Relaxed surfaces of Ag2CdSiSe3S (Cm)

Miller indices refer to the conventional cell with roughly a = 8.2 Å, b = 8.3 Å, c = 7.2 Å, beta = 124.2°. A slab's termination, or an adsorbate's site, needn't be the most stable one. Unless it was free, the lattice is the bulk crystal's, which may come from another functional.

A (001) slab (8 Ag, 4 Cd, 4 S, 12 Se and 4 Si atoms), relaxed in r2SCAN+rVV10 with the first 10 atoms held:
32
Lattice="5.7272 0 0 -0.0697 5.7268 0 0 0 38.1449" pbc="T T F"
Si 1.433 1.45 16.202
Cd 4.258 4.31 16.2
S 0.208 0.211 17.436
Se 2.687 2.72 17.643
Ag 4.544 1.473 19.072
Ag 1.418 4.562 19.072
Se 5.658 3.152 20.747
Se 3.083 5.696 20.747
Cd 1.476 1.494 22.136
Si 4.309 4.362 22.138
Ag 1.384 4.311 8.471
Se 3.343 0.065 8.844
Se 5.245 2.796 8.82
Cd 1.404 1.409 10.199
Si 4.236 4.268 10.281
S 2.928 3.099 11.513
Se 5.582 5.463 11.707
Ag 4.286 1.595 12.961
Ag 1.639 4.26 13.323
Se 2.842 0.3 14.818
Se 0.148 2.72 14.8
S 3.036 3.17 23.372
Se 5.619 5.575 23.577
Ag 4.369 1.713 24.847
Ag 1.718 4.365 25.168
Se 2.964 0.391 26.685
Se 0.24 2.789 26.662
Si 1.537 1.526 28.076
Cd 4.393 4.406 28.115
S 0.565 0.121 29.368
Se 2.53 3.024 29.539
Ag 4.467 1.549 29.767

A (11-1) slab (12 Ag, 6 Cd, 6 S, 18 Se and 6 Si atoms), relaxed in r2SCAN+rVV10 with the first 22 atoms held:
48
Lattice="7.2002 0 0 -2.6648 10.5182 0 0 0 29.825" pbc="T T F"
Se 4.726 0.945 11.584
Se -0.206 6.204 11.584
Cd -0.049 1.725 12.342
Cd 2.219 6.984 12.342
S 3.259 4.784 13.259
S -1.673 10.043 13.259
Ag 3.402 0.001 13.671
Ag 5.67 5.26 13.671
Se 0.088 3.348 14.441
Se 2.356 8.608 14.441
Si 2.258 3.882 14.915
Si 4.526 9.141 14.915
Se 3.463 1.996 15.421
Se -1.469 7.255 15.421
Ag 5.889 2.333 16.445
Ag 0.957 7.592 16.445
Se 7.069 0.011 16.726
Se 2.137 5.27 16.726
Cd 2.294 0.79 17.483
Cd 4.562 6.049 17.483
S 5.602 3.85 18.4
S 0.67 9.109 18.4
S 0.732 5.524 7.884
S 6.115 0.166 8.173
Cd 5.375 2.352 8.763
Ag 2.564 6.545 8.976
Se 0.334 9.302 8.991
Ag 1.235 0.566 9.236
Se 4.807 4.717 9.209
Si -0.107 4.96 9.664
Si 2.311 9.934 9.835
Se 1.017 2.962 10.291
Se 3.654 8.193 10.507
Ag 3.563 3.358 11.161
Ag -0.903 8.785 11.211
Ag 0.777 4.504 18.883
Ag 3.065 9.828 18.897
Se 2.345 2.471 19.504
Se 4.76 7.789 19.46
Si 4.554 2.795 20.021
Si -0.285 8.384 20.16
Se 1.086 6.514 20.609
Ag 0.851 0.733 20.82
Se 5.53 0.972 20.849
Ag 3.679 6.196 21.063
Cd -0.812 5.169 21.439
Se -0.401 9.494 22.022
Se 4.309 3.955 22.062

A (11-1) slab (16 Ag, 8 Cd, 8 S, 24 Se and 8 Si atoms), relaxed in r2SCAN+rVV10 with the first 22 atoms held:
64
Lattice="7.2002 0 0 -2.6648 10.5182 0 0 0 34.9666" pbc="T T F"
Se 0.088 3.348 14.441
Se 2.356 8.608 14.441
Si 2.258 3.882 14.915
Si 4.526 9.141 14.915
Se 3.463 1.996 15.421
Se -1.469 7.255 15.421
Ag 5.889 2.333 16.445
Ag 0.957 7.592 16.445
Se 7.069 0.011 16.726
Se 2.137 5.27 16.726
Cd 2.294 0.79 17.483
Cd 4.562 6.049 17.483
S 5.602 3.85 18.4
S 0.67 9.109 18.4
Ag 0.813 4.325 18.813
Ag 3.081 9.584 18.813
Se 2.432 2.414 19.583
Se 4.699 7.673 19.583
Si 4.601 2.948 20.057
Si -0.331 8.207 20.057
Se 5.807 1.062 20.562
Se 0.874 6.321 20.562
S 0.815 5.511 7.941
S 6.133 0.119 8.125
Cd 5.532 2.353 8.752
Se 0.312 9.33 8.9
Se 4.861 4.728 9.12
Ag 2.653 6.5 9.055
Ag 1.235 0.618 9.22
Si -0.092 5.002 9.703
Si 2.288 9.926 9.775
Se 0.915 2.959 10.39
Se 3.601 8.226 10.589
Ag 3.458 3.477 10.978
Ag -0.955 8.873 11.108
Se 4.66 1.035 11.423
Se -0.209 6.324 11.58
Cd -0.143 1.642 12.448
Cd 2.225 6.878 12.427
S 3.295 4.695 13.229
S -1.646 10.034 13.26
Ag 3.471 0.041 13.599
Ag 5.697 5.286 13.628
Ag 3.28 6.726 21.597
Ag 1.041 1.498 21.677
Se 4.399 4.33 21.852
Se -0.472 9.618 21.862
Cd -0.375 5.079 22.56
Cd 1.95 10.409 22.635
S 3.167 8.31 23.494
S 0.549 2.876 23.744
Ag 3.032 3.036 23.69
Ag -1.645 9.011 24.216
Se -0.051 6.849 24.491
Se 4.595 1.344 24.863
Si 2.159 7.377 25.138
Se 3.365 5.385 25.296
Si -0.414 1.818 25.379
Ag -1.345 5.339 26.092
Ag 0.441 10.013 26.126
Se 0.606 0.031 26.24
Cd 1.381 4.442 26.466
Se 2.011 8.262 27.127
Se -0.62 3.168 27.289

A (110) slab (12 Ag, 6 Cd, 6 S, 18 Se and 6 Si atoms), relaxed in r2SCAN+rVV10 with the first 22 atoms held:
48
Lattice="7.1345 0 0 -2.6691 10.5481 0 0 0 29.923" pbc="T T F"
Se 6.128 3.83 11.557
Se 1.226 9.104 11.557
Cd 3.688 3.158 12.374
Cd -1.214 8.432 12.374
Se 0.248 0.073 13.277
Se 2.481 5.347 13.277
Ag -0.049 4.804 13.833
Ag 2.184 10.078 13.833
S 3.447 1.514 14.375
S -1.455 6.788 14.375
Si 1.454 1.028 14.966
Si 3.686 6.302 14.966
Se 0.248 2.87 15.576
Se 2.481 8.144 15.576
Ag 4.853 2.429 16.217
Ag -0.049 7.703 16.217
Se 3.895 4.851 16.731
Se -1.006 10.125 16.731
Cd 1.455 4.179 17.549
Cd 3.688 9.453 17.549
Se 5.15 1.094 18.451
Se 0.248 6.368 18.451
Se 0.207 9.759 7.776
Se 4.738 4.715 7.965
Cd 5.29 2.411 8.667
S 0.671 5.934 9.042
Ag -1.872 9.08 8.991
Ag 2.406 4.237 9.185
S 5.897 0.172 9.25
Si 1.104 10.376 9.669
Si -1.19 5.405 9.821
Se 2.685 1.848 10.308
Se 4.607 7.142 10.508
Ag 0.139 1.449 11.016
Ag 1.998 6.603 11.014
Ag 4.88 5.62 19.112
Ag 2.577 0.173 19.185
S 1.366 2.412 19.379
S 3.425 7.706 19.431
Si 6.491 2.204 20.085
Si 1.496 7.066 20.236
Ag 2.882 3.937 20.654
Ag 4.686 9.281 20.754
Se 5.422 3.938 20.989
Se 0.133 8.822 21.055
Cd 1.974 10.49 21.247
Se 6.826 0.91 21.999
Se 1.722 5.813 21.992

A (010) slab (10 Ag, 5 Cd, 5 S, 15 Se and 5 Si atoms), relaxed in r2SCAN+rVV10:
40
Lattice="7.1345 0 0 -2.6691 6.698 0 0 0 34.451" pbc="T T F"
Se 2.726 0.955 7.1
Ag 0.458 0.548 7.913
Se 1.14 4.437 8.647
Si 3.562 0.038 8.923
S 5.597 0.806 9.151
Cd -0.963 3.274 9.606
Ag 1.88 3.238 10.839
Se 2.499 0.668 10.882
Ag 4.471 6.594 10.917
Se 4.51 4.01 11.458
S 0.73 4.008 13.025
Se 6.075 1.017 13.135
Cd 0.983 6.6 13.15
Si -1.294 3.299 13.191
Ag 2.129 3.279 14.963
Se 4.692 4.008 15.019
Ag 4.43 6.608 15.3
Se 2.489 0.675 15.412
S 5.684 0.663 17.225
Cd -1.208 3.236 17.225
Se 1.212 4.344 17.225
Si 1.003 6.638 17.225
Se 2.489 0.675 19.039
Ag 4.43 6.608 19.151
Se 4.692 4.008 19.432
Ag 2.129 3.279 19.488
Se 6.075 1.017 21.316
Si -1.294 3.299 21.26
Cd 0.983 6.6 21.301
S 0.73 4.008 21.426
Se 4.51 4.01 22.993
Ag 4.471 6.594 23.534
Se 2.499 0.668 23.569
Ag 1.88 3.238 23.612
Cd -0.963 3.274 24.845
S 5.597 0.806 25.3
Si 3.562 0.038 25.528
Se 1.14 4.437 25.804
Ag 0.458 0.548 26.538
Se 2.726 0.955 27.351

A (221) slab (10 Ag, 5 Cd, 5 S, 15 Se and 5 Si atoms), relaxed in r2SCAN+rVV10 with the first 8 atoms held:
40
Lattice="5.7272 0 0 0.2343 16.43 0 0 0 23.0652" pbc="T T F"
Se 2.827 13.58 11.338
Ag 4.683 15.475 11.425
Se 3.058 1.295 11.496
Si 4.284 3.222 11.493
S 3.059 4.97 11.45
Cd 4.397 11.438 11.489
Ag 4.338 7.104 11.588
Se 2.852 9.289 11.727
Se 2.739 1.074 6.712
S 3.226 9.105 7.055
Se 2.864 5.573 7.316
Se 2.728 13.436 7.475
Ag 3.669 3.118 7.841
Cd 4.21 15.647 7.894
Si 3.887 7.411 8.008
Ag 4.015 11.266 7.983
Ag 1.858 1.069 9.125
Ag 2.01 9.36 9.23
Se 5.688 7.465 9.314
Se 0.392 11.51 9.447
Si 1.56 13.496 9.396
Cd 1.361 5.086 9.493
S 0.475 15.339 9.453
Se 5.581 2.975 9.619
Se 5.575 3.485 13.371
Cd 1.301 1.332 13.488
Se 0.339 7.439 13.534
S 0.346 11.273 13.47
Si 1.455 9.437 13.577
Ag 2.066 5.248 13.775
Ag 1.894 13.269 13.837
Se 5.874 15.418 13.785
Ag 4.096 11.528 14.921
Si 4.05 15.549 15.047
Cd 3.972 7.201 15.143
Ag 3.672 3.209 15.177
Se 2.61 9.496 15.514
S 2.86 0.863 15.565
Se 3.278 13.74 16.016
Se 2.745 5.288 16.254

A (31-2) slab (10 Ag, 5 Cd, 5 S, 15 Se and 5 Si atoms), relaxed in r2SCAN+rVV10 with the first 15 atoms held:
40
Lattice="7.2002 0 0 -0.3216 10.8758 0 0 0 27.1706" pbc="T T F"
Se 0.088 6.331 11.407
Si 2.258 7.025 11.572
S 0.991 2.403 12.173
Ag 3.402 3.017 12.312
Se 2.137 9.104 12.512
Cd 4.562 10.149 12.811
Se 3.463 5.602 12.909
Ag 5.889 6.383 13.652
Se 5.021 1.696 13.893
Si -0.01 2.391 14.058
S 5.602 8.644 14.659
Ag 0.813 9.258 14.798
Se -0.131 4.469 14.998
Cd 2.294 5.515 15.297
Se 1.196 0.968 15.396
S 5.845 0.635 7.171
Ag 0.08 2.498 7.368
Se 1.026 4.729 7.71
Se 2.636 0.653 8.653
Ag 3.076 3.933 8.799
Si 4.942 0.95 8.981
Cd 2.646 9.148 9.199
S 3.244 6.878 9.677
Se 4.952 2.96 10.104
Cd 0.278 3.964 10.082
Ag 5.521 7.774 10.275
Se 5.701 10.334 10.459
Ag 1.405 0.176 10.986
Ag 3.754 1.461 16.225
Se 2.424 7.925 16.371
Si 4.657 8.542 16.593
S 3.271 3.836 17.076
Cd 6.726 1.159 17.349
Ag 5.774 4.686 17.386
Se 4.385 10.505 17.793
Se 5.605 7.189 18.121
Ag 0.915 6.736 18.27
Si 1.91 4.262 18.63
Se 0.048 3.073 19.038
Se 2.415 5.711 20.128
